Relaxed surfaces of TiAl12 (R-3)

Miller indices refer to the conventional cell with roughly a = 10.2 Å, c = 6.9 Å. A slab's termination, or an adsorbate's site, needn't be the most stable one. Unless it was free, the lattice is the bulk crystal's, which may come from another functional.

A (4-3-11) slab (48 Al and 4 Ti atoms), relaxed in RPBE:
52
Lattice="7.5959 0 0 2.7954 12.2045 0 0 0 21.8401" pbc="T T F"
Al 4.883 1.018 7.309
Al 4.365 3.815 7.35
Al 7.558 0.079 7.413
Al 1.64 4.685 7.38
Al 6.501 5.678 7.386
Al 3.799 6.597 7.37
Al 8.73 7.562 7.365
Al 6.029 8.488 7.368
Al 3.313 9.461 7.366
Al 8.16 10.356 7.394
Al 5.517 11.334 7.39
Al 2.103 1.942 7.455
Ti 7.013 2.892 7.556
Al 2.791 3.484 9.743
Al 2.221 6.262 9.749
Al 7.097 7.237 9.75
Al 4.411 8.189 9.709
Al 3.885 10.971 9.737
Al 3.265 0.62 9.755
Al 0.532 1.591 9.768
Al 5.449 2.457 9.773
Al 7.594 4.408 9.766
Al 4.888 5.361 9.753
Al 9.264 9.061 9.772
Ti 6.565 10.021 9.794
Al 8.732 11.817 9.769
Ti 3.325 4.974 12.046
Al 1.645 0.334 12.067
Al 6.562 1.2 12.072
Al 3.829 2.17 12.085
Al 1.158 3.178 12.071
Al 6.005 4.024 12.103
Al 8.222 5.934 12.068
Al 5.479 6.806 12.131
Al 2.793 7.758 12.091
Al 7.669 8.733 12.091
Al 5.002 9.634 12.087
Al 9.891 10.587 12.074
Al 7.099 11.511 12.097
Ti 2.877 12.103 14.284
Al 4.991 0.848 14.385
Al 7.132 2.712 14.427
Al 1.73 4.639 14.446
Al 2.211 1.773 14.531
Al 4.373 3.661 14.45
Al 6.577 5.534 14.474
Al 3.861 6.507 14.472
Al 8.756 7.433 14.475
Al 6.091 8.398 14.47
Al 3.389 9.317 14.454
Al 8.25 10.31 14.46
Al 5.525 11.18 14.49

A (4-3-11) slab with N added as an adsorbate (48 Al, 1 N and 4 Ti atoms), relaxed in RPBE with the first 26 atoms held:
53
Lattice="7.5959 0 0 2.7954 12.2045 0 0 0 21.8401" pbc="T T F"
Al 4.883 1.018 6.059
Al 4.365 3.815 6.1
Al 1.64 4.685 6.13
Al 6.501 5.678 6.136
Al 3.799 6.597 6.12
Al 8.73 7.562 6.115
Al 6.029 8.488 6.118
Al 3.313 9.461 6.116
Al 8.16 10.356 6.144
Al 5.517 11.334 6.14
Al 7.558 0.079 6.163
Al 2.103 1.942 6.205
Ti 7.013 2.892 6.306
Al 3.265 0.62 8.505
Al 0.532 1.591 8.518
Al 5.449 2.457 8.523
Al 2.791 3.484 8.493
Al 7.594 4.408 8.516
Al 4.888 5.361 8.503
Al 2.221 6.262 8.499
Al 7.097 7.237 8.5
Al 4.411 8.189 8.459
Al 9.264 9.061 8.522
Ti 6.565 10.021 8.544
Al 3.885 10.971 8.487
Al 8.732 11.817 8.519
Al 1.612 0.334 10.826
Al 3.837 2.176 10.814
Al 1.184 3.162 10.815
Ti 3.332 4.977 10.806
Al 8.199 5.962 10.799
Al 2.794 7.778 10.835
Al 4.988 9.638 10.846
Al 9.86 10.616 10.834
Al 6.514 1.209 10.863
Al 6.028 4.012 10.864
Al 5.485 6.808 10.889
Al 7.649 8.751 10.855
Al 7.076 11.55 10.892
Al 1.609 4.783 13.077
Ti 2.859 12.092 13.064
Al 7.255 2.76 13.191
Al 4.425 3.792 13.172
Al 3.808 6.545 13.215
Al 8.684 7.513 13.234
Al 6.032 8.355 13.233
Al 3.307 9.307 13.206
Al 5.08 0.827 13.31
Al 6.516 5.541 13.253
Al 8.182 10.321 13.253
Al 5.462 11.039 13.264
Al 2.115 1.591 13.417
N 3.836 2.127 13.767

A (4-3-11) slab with N added as an adsorbate (48 Al, 1 N and 4 Ti atoms), relaxed in RPBE with the first 26 atoms held:
53
Lattice="7.5959 0 0 2.7954 12.2045 0 0 0 21.8401" pbc="T T F"
Al 4.883 1.018 6.059
Al 4.365 3.815 6.1
Al 1.64 4.685 6.13
Al 6.501 5.678 6.136
Al 3.799 6.597 6.12
Al 8.73 7.562 6.115
Al 6.029 8.488 6.118
Al 3.313 9.461 6.116
Al 8.16 10.356 6.144
Al 5.517 11.334 6.14
Al 7.558 0.079 6.163
Al 2.103 1.942 6.205
Ti 7.013 2.892 6.306
Al 3.265 0.62 8.505
Al 0.532 1.591 8.518
Al 5.449 2.457 8.523
Al 2.791 3.484 8.493
Al 7.594 4.408 8.516
Al 4.888 5.361 8.503
Al 2.221 6.262 8.499
Al 7.097 7.237 8.5
Al 4.411 8.189 8.459
Al 9.264 9.061 8.522
Ti 6.565 10.021 8.544
Al 3.885 10.971 8.487
Al 8.732 11.817 8.519
Al 3.794 2.209 10.833
Ti 3.378 5.034 10.798
Al 8.24 5.964 10.816
Al 7.663 8.767 10.843
Al 4.978 9.693 10.829
Al 9.864 10.615 10.839
Al 7.07 11.531 10.812
Al 1.587 0.402 10.887
Al 6.52 1.241 10.878
Al 1.184 3.213 10.87
Al 6.028 4.06 10.868
Al 5.505 6.861 10.884
Al 2.782 7.793 10.853
Al 4.794 0.851 13.094
Ti 7.579 -0.001 13.2
Al 4.346 3.703 13.236
Al 1.73 4.711 13.173
Al 6.582 5.602 13.248
Al 3.861 6.55 13.23
Al 8.741 7.477 13.23
Al 6.074 8.433 13.239
Al 3.34 9.339 13.228
Al 8.189 10.319 13.239
Al 5.464 11.181 13.175
Al 6.975 2.843 13.292
Al 2.123 1.888 13.393
N 0.42 1.54 14.163
